Relaxed structures from a DFT study of atomic Cl adsorbed on Si-terminated C54-TiSi2(111) precovered with 17.6 Si per nm²

They can include metastable forms and reference structures, such as a clean host or a free molecule. Learned potentials proposed many of the starting structures, and made any amorphous part.

A slab (ClSi72Ti24), relaxed in rev-vdW-DF2 with the first 30 atoms held:
97
Lattice="11.8869 0 0 -3.2621 11.4608 0 0 0 25" pbc="T T F"
Si 0.07 2.651 6
Si 6.014 2.651 6
Si 2.945 6.471 6
Si 8.889 6.471 6
Si -0.123 10.292 6
Si 5.82 10.292 6
Si 3.042 1.896 6.934
Si 8.986 1.896 6.934
Si -0.026 5.716 6.934
Si 5.917 5.716 6.934
Si 2.849 9.536 6.934
Si 8.792 9.536 6.934
Ti 5.072 0.384 7.256
Ti 11.016 0.384 7.256
Ti 2.004 4.204 7.256
Ti 7.947 4.204 7.256
Ti -1.065 8.024 7.256
Ti 4.879 8.024 7.256
Ti -0.968 3.448 8.19
Ti 4.975 3.448 8.19
Ti 1.907 7.269 8.19
Ti 7.85 7.269 8.19
Ti -1.162 11.089 8.19
Ti 4.782 11.089 8.19
Si 1.062 1.936 8.512
Si 7.005 1.936 8.512
Si 3.937 5.757 8.512
Si 9.88 5.757 8.512
Si 0.868 9.577 8.512
Si 6.812 9.577 8.512
Si 4.003 1.205 9.412
Si 9.947 1.2 9.434
Si 0.953 5.043 9.426
Si 6.854 5.024 9.438
Si -2.124 8.829 9.408
Si 3.804 8.856 9.429
Si 2.896 3.458 9.679
Si 8.837 3.471 9.727
Si -0.145 7.277 9.707
Si 5.757 7.289 9.697
Si 2.708 11.118 9.716
Si 8.652 11.069 9.685
Si 0.003 2.692 10.641
Si 2.87 6.536 10.586
Si 8.816 6.5 10.598
Si -0.232 10.3 10.614
Si 5.939 2.706 10.655
Si 5.687 10.3 10.677
Ti 7.736 8.77 10.944
Ti 2.014 1.129 11.008
Ti -1.035 4.986 11.024
Ti 1.792 8.85 11.024
Ti 7.948 1.173 11.074
Ti 4.872 5.007 11.096
Ti 4.879 0.396 11.931
Ti 10.95 0.376 11.938
Ti 1.912 4.207 11.922
Ti -1.143 8.008 11.933
Ti 4.803 8.005 12.005
Si 3.908 2.722 12.05
Si 9.891 2.711 12.072
Ti 7.828 4.169 12.061
Si 6.856 6.566 12.073
Si -2.233 10.261 12.079
Si 0.993 6.605 12.21
Si 3.681 10.37 12.225
Si 0.906 1.994 13.019
Si 9.678 5.849 13.047
Si 6.763 9.671 13.055
Si 6.8 1.848 13.221
Si 3.425 5.942 13.195
Si 0.546 9.645 13.221
Si 2.635 8.201 13.348
Si 8.859 0.417 13.42
Si 8.67 8.134 13.359
Si 5.665 4.287 13.512
Si -0.058 4.85 13.51
Si 2.632 0.302 13.571
Si 4.342 1.731 14.399
Si 9.403 3.506 14.374
Si 3.024 3.721 14.427
Si 7.594 5.918 14.404
Si -2.927 11.008 14.357
Si 10.796 1.49 14.489
Si -0.325 7.073 14.457
Si 5.346 6.752 14.569
Si 3.841 10.536 14.663
Si 0.749 3.262 15.023
Si 5.659 8.997 15.032
Si 7.173 3.383 15.15
Si 1.829 9.317 15.29
Si 9.823 5.615 15.546
Si 8.091 9.05 15.488
Si 6.314 1.188 15.611
Si 3.578 5.645 15.754
Si 1.593 7.055 15.916
Cl 0.878 6.778 17.887

A slab (ClSi72Ti24), relaxed in rev-vdW-DF2 with the first 30 atoms held:
97
Lattice="11.8869 0 0 -3.2621 11.4608 0 0 0 25" pbc="T T F"
Si 0.07 2.651 6
Si 6.014 2.651 6
Si 2.945 6.471 6
Si 8.889 6.471 6
Si -0.123 10.292 6
Si 5.82 10.292 6
Si 3.042 1.896 6.934
Si 8.986 1.896 6.934
Si -0.026 5.716 6.934
Si 5.917 5.716 6.934
Si 2.849 9.536 6.934
Si 8.792 9.536 6.934
Ti 5.072 0.384 7.256
Ti 11.016 0.384 7.256
Ti 2.004 4.204 7.256
Ti 7.947 4.204 7.256
Ti -1.065 8.024 7.256
Ti 4.879 8.024 7.256
Ti -0.968 3.448 8.19
Ti 4.975 3.448 8.19
Ti 1.907 7.269 8.19
Ti 7.85 7.269 8.19
Ti -1.162 11.089 8.19
Ti 4.782 11.089 8.19
Si 1.062 1.936 8.512
Si 7.005 1.936 8.512
Si 3.937 5.757 8.512
Si 9.88 5.757 8.512
Si 0.868 9.577 8.512
Si 6.812 9.577 8.512
Si 3.999 1.211 9.412
Si 9.955 1.212 9.437
Si 0.949 5.025 9.439
Si 6.861 5.016 9.427
Si -2.135 8.835 9.408
Si 3.802 8.848 9.419
Si 2.916 3.451 9.718
Si 8.851 3.48 9.743
Si -0.14 7.27 9.692
Si 5.75 7.276 9.7
Si 2.699 11.112 9.688
Si 8.644 11.082 9.693
Si 5.91 2.686 10.627
Si 2.868 6.53 10.618
Si 8.828 6.484 10.617
Si -0.246 10.297 10.608
Si -0.005 2.705 10.656
Si 5.703 10.318 10.654
Ti 7.725 8.761 10.949
Ti 2.041 1.146 11.04
Ti 1.805 8.846 11.025
Ti 7.954 1.201 11.059
Ti -0.993 5.025 11.133
Ti 4.886 4.985 11.064
Ti 4.868 0.339 11.901
Ti 10.874 0.391 11.948
Ti 1.918 4.181 11.939
Ti -1.193 8.017 11.881
Ti 7.819 4.186 12.047
Ti 4.76 7.995 12.029
Si -2.275 10.311 12.05
Si 6.841 6.552 12.063
Si 3.708 10.401 12.091
Si 3.968 2.699 12.223
Si 9.889 2.764 12.157
Si 0.983 6.639 12.171
Si 0.866 1.972 13.021
Si 6.702 9.688 13.046
Si 6.627 1.862 13.134
Si 3.526 5.914 13.131
Si 9.818 5.92 13.223
Si 0.512 9.592 13.157
Si 8.594 8.127 13.304
Si 8.754 0.449 13.423
Si 5.626 4.128 13.546
Si 2.624 8.359 13.465
Si 2.627 0.272 13.604
Si 0.06 4.934 13.673
Si 7.514 5.734 14.337
Si -2.95 11.044 14.311
Si 10.775 1.565 14.494
Si 3.255 3.494 14.513
Si 9.12 3.459 14.49
Si 5.332 6.751 14.538
Si 3.93 10.369 14.529
Si -0.904 8.004 14.55
Si 1.454 6.662 14.81
Si 0.837 3.223 15.028
Si 5.759 8.953 15.109
Si 6.066 0.853 15.307
Si 3.762 1.335 15.351
Si 6.932 3.05 15.356
Si 1.181 8.95 15.534
Si 8.245 9.04 15.481
Si 9.587 5.582 15.632
Si 3.482 5.585 15.657
Cl 2.891 0.96 17.226
